Relaxed structures: P21/m ZrTe3(001) on Pmmn Cu3Sn(001)

3 cells of ZrTe3(001) on 3 of Cu3Sn(001), with [1-10] along [110]; the film is strained by +3.4% and −3.7% in the plane and +0.9% along its normal. The learned potential PET-MAD placed the film on the substrate, for up to three pairs of terminations. DFT then relaxed up to 6 Å on each side of the interface, with the rest of the substrate held and the rest of the film rigid, and the same atoms of each slab alone.

The strained slab of P21/m ZrTe3(001) alone (36 Te and 12 Zr atoms), relaxed in r2SCAN+rVV10:
48
Lattice="4.282 5.4595 0 -8.5639 5.4595 0 0 0 30.24" pbc="T T F"
Te -3.696 2.365 6.63
Te -0.606 3.171 6.634
Te 2.013 4.186 6.63
Te -7.741 4.99 6.634
Te -5.122 6.005 6.63
Te -2.032 6.81 6.634
Zr 1.421 1.86 8.335
Zr -5.716 3.679 8.336
Zr -0.007 5.5 8.336
Te -1.437 0.951 9.441
Te -2.865 4.591 9.44
Te -4.293 8.23 9.441
Te 0.71 3.679 10.578
Te -6.427 5.5 10.577
Te -0.718 7.32 10.579
Zr -2.149 2.769 11.675
Zr 3.56 4.589 11.675
Zr -3.576 6.409 11.675
Te -0.096 1.422 13.369
Te -4.168 4.133 13.427
Te -1.523 5.061 13.369
Te 1.541 5.953 13.427
Te -5.595 7.773 13.427
Te -2.951 8.701 13.369
Te 0.666 3.745 16.782
Te -6.47 5.565 16.782
Te -0.761 7.385 16.782
Te -1.947 2.773 16.854
Te -3.374 6.413 16.854
Te -4.801 10.052 16.854
Zr 0.097 1.444 18.548
Zr -1.33 5.083 18.548
Zr -2.757 8.723 18.548
Te -4.19 4.169 19.667
Te 1.519 5.989 19.667
Te -5.618 7.809 19.667
Te -0.613 3.265 20.75
Te -7.75 5.085 20.75
Te -2.041 6.905 20.75
Zr -3.473 2.352 21.878
Zr 2.237 4.172 21.878
Zr -4.9 5.992 21.878
Te -1.432 1.02 23.577
Te -5.482 3.696 23.609
Te -2.859 4.659 23.577
Te 0.228 5.516 23.609
Te -6.909 7.335 23.609
Te -4.287 8.299 23.577
